Relaxed structures from a DFT study of HI adsorbed on Ru(0001)

They can include metastable forms and reference structures, such as a clean host or a free molecule. Learned potentials proposed many of the starting structures, and made any amorphous part.

A slab (HIRu64), relaxed in rev-vdW-DF2 with the first 32 atoms held:
66
Lattice="10.8425 0 0 -5.4212 9.3898 0 0 0 22.5" pbc="T T F"
Ru 0 1.565 6
Ru 2.711 1.565 6
Ru 5.421 1.565 6
Ru 8.132 1.565 6
Ru -1.355 3.912 6
Ru 1.355 3.912 6
Ru 4.066 3.912 6
Ru 6.777 3.912 6
Ru -2.711 6.26 6
Ru 0 6.26 6
Ru 2.711 6.26 6
Ru 5.421 6.26 6
Ru -4.066 8.607 6
Ru -1.355 8.607 6
Ru 1.355 8.607 6
Ru 4.066 8.607 6
Ru 1.355 0.783 8.138
Ru 4.066 0.783 8.138
Ru 6.777 0.783 8.138
Ru 9.487 0.783 8.138
Ru 0 3.13 8.138
Ru 2.711 3.13 8.138
Ru 5.421 3.13 8.138
Ru 8.132 3.13 8.138
Ru -1.355 5.477 8.138
Ru 1.355 5.477 8.138
Ru 4.066 5.477 8.138
Ru 6.777 5.477 8.138
Ru -2.711 7.825 8.138
Ru 0 7.825 8.138
Ru 2.711 7.825 8.138
Ru 5.421 7.825 8.138
Ru 0.009 1.56 10.261
Ru 2.719 1.558 10.27
Ru 5.429 1.561 10.265
Ru 8.14 1.559 10.27
Ru -1.345 3.906 10.275
Ru 1.357 3.912 10.263
Ru 4.076 3.909 10.271
Ru 6.782 3.908 10.271
Ru -2.704 6.256 10.266
Ru 0.01 6.254 10.274
Ru 2.719 6.255 10.261
Ru 5.428 6.255 10.275
Ru -4.058 8.604 10.275
Ru -1.348 8.605 10.271
Ru 1.365 8.604 10.27
Ru 4.071 8.605 10.268
Ru 1.351 0.75 12.329
Ru 4.082 0.76 12.329
Ru 6.776 0.783 12.335
Ru 9.497 0.783 12.334
Ru -0.027 3.136 12.33
Ru 5.449 3.127 12.329
Ru 8.137 3.123 12.332
Ru -1.348 5.473 12.335
Ru 1.337 5.498 12.33
Ru 4.092 5.498 12.329
Ru 6.777 5.472 12.333
Ru -2.706 7.827 12.333
Ru 0.008 7.824 12.332
Ru 2.715 7.816 12.334
Ru 5.419 7.826 12.334
Ru 2.729 3.12 12.368
I 2.325 3.356 15.008
H 3.607 2.58 15.757

A slab (HIRu64), relaxed in rev-vdW-DF2 with the first 32 atoms held:
66
Lattice="10.8425 0 0 -5.4212 9.3898 0 0 0 22.5" pbc="T T F"
Ru 0 1.565 6
Ru 2.711 1.565 6
Ru 5.421 1.565 6
Ru 8.132 1.565 6
Ru -1.355 3.912 6
Ru 1.355 3.912 6
Ru 4.066 3.912 6
Ru 6.777 3.912 6
Ru -2.711 6.26 6
Ru 0 6.26 6
Ru 2.711 6.26 6
Ru 5.421 6.26 6
Ru -4.066 8.607 6
Ru -1.355 8.607 6
Ru 1.355 8.607 6
Ru 4.066 8.607 6
Ru 1.355 0.783 8.138
Ru 4.066 0.783 8.138
Ru 6.777 0.783 8.138
Ru 9.487 0.783 8.138
Ru 0 3.13 8.138
Ru 2.711 3.13 8.138
Ru 5.421 3.13 8.138
Ru 8.132 3.13 8.138
Ru -1.355 5.477 8.138
Ru 1.355 5.477 8.138
Ru 4.066 5.477 8.138
Ru 6.777 5.477 8.138
Ru -2.711 7.825 8.138
Ru 0 7.825 8.138
Ru 2.711 7.825 8.138
Ru 5.421 7.825 8.138
Ru 0.01 1.562 10.271
Ru 2.718 1.563 10.265
Ru 5.424 1.561 10.27
Ru 8.138 1.563 10.273
Ru -1.345 3.907 10.265
Ru 1.363 3.909 10.27
Ru 4.072 3.908 10.27
Ru 6.778 3.908 10.264
Ru -2.705 6.257 10.255
Ru 0.011 6.254 10.269
Ru 2.717 6.253 10.276
Ru 5.424 6.253 10.269
Ru -4.058 8.607 10.267
Ru -1.349 8.608 10.268
Ru 1.362 8.601 10.268
Ru 4.072 8.602 10.268
Ru 1.352 0.791 12.325
Ru 4.075 0.793 12.326
Ru 0.023 3.125 12.326
Ru 2.711 3.128 12.335
Ru 5.407 3.123 12.327
Ru 8.133 3.107 12.343
Ru -1.331 5.459 12.348
Ru 1.37 5.472 12.329
Ru 4.059 5.473 12.329
Ru 6.76 5.459 12.348
Ru 0.036 7.845 12.32
Ru 2.714 7.807 12.33
Ru 5.395 7.844 12.318
Ru 6.762 0.77 12.355
Ru 9.511 0.771 12.357
Ru -2.708 7.849 12.351
H 8.144 1.548 13.425
I -2.703 6.256 14.557

A slab (HIRu64), relaxed in rev-vdW-DF2 with the first 32 atoms held:
66
Lattice="10.8425 0 0 -5.4212 9.3898 0 0 0 22.5" pbc="T T F"
Ru 0 1.565 6
Ru 2.711 1.565 6
Ru 5.421 1.565 6
Ru 8.132 1.565 6
Ru -1.355 3.912 6
Ru 1.355 3.912 6
Ru 4.066 3.912 6
Ru 6.777 3.912 6
Ru -2.711 6.26 6
Ru 0 6.26 6
Ru 2.711 6.26 6
Ru 5.421 6.26 6
Ru -4.066 8.607 6
Ru -1.355 8.607 6
Ru 1.355 8.607 6
Ru 4.066 8.607 6
Ru 1.355 0.783 8.138
Ru 4.066 0.783 8.138
Ru 6.777 0.783 8.138
Ru 9.487 0.783 8.138
Ru 0 3.13 8.138
Ru 2.711 3.13 8.138
Ru 5.421 3.13 8.138
Ru 8.132 3.13 8.138
Ru -1.355 5.477 8.138
Ru 1.355 5.477 8.138
Ru 4.066 5.477 8.138
Ru 6.777 5.477 8.138
Ru -2.711 7.825 8.138
Ru 0 7.825 8.138
Ru 2.711 7.825 8.138
Ru 5.421 7.825 8.138
Ru 0.006 1.56 10.27
Ru 2.712 1.56 10.264
Ru 5.432 1.559 10.265
Ru 8.139 1.561 10.27
Ru -1.348 3.905 10.276
Ru 1.358 3.906 10.269
Ru 4.072 3.91 10.255
Ru 6.787 3.907 10.269
Ru -2.704 6.254 10.268
Ru 0.006 6.254 10.268
Ru 2.719 6.26 10.267
Ru 5.427 6.261 10.268
Ru -4.063 8.604 10.27
Ru -1.349 8.605 10.273
Ru 1.366 8.604 10.27
Ru 4.074 8.605 10.265
Ru 1.341 0.775 12.327
Ru 4.067 0.761 12.343
Ru 6.8 0.777 12.326
Ru 9.488 0.78 12.335
Ru -0.007 3.125 12.329
Ru 2.695 3.111 12.348
Ru 5.446 3.111 12.348
Ru 8.147 3.124 12.329
Ru -1.351 5.459 12.329
Ru 1.329 5.496 12.317
Ru 6.813 5.497 12.319
Ru 2.708 7.833 12.324
Ru 5.431 7.836 12.326
Ru 4.069 5.501 12.351
Ru -2.725 7.812 12.356
Ru 0.025 7.813 12.357
H -1.342 8.589 13.426
I 4.074 3.907 14.556
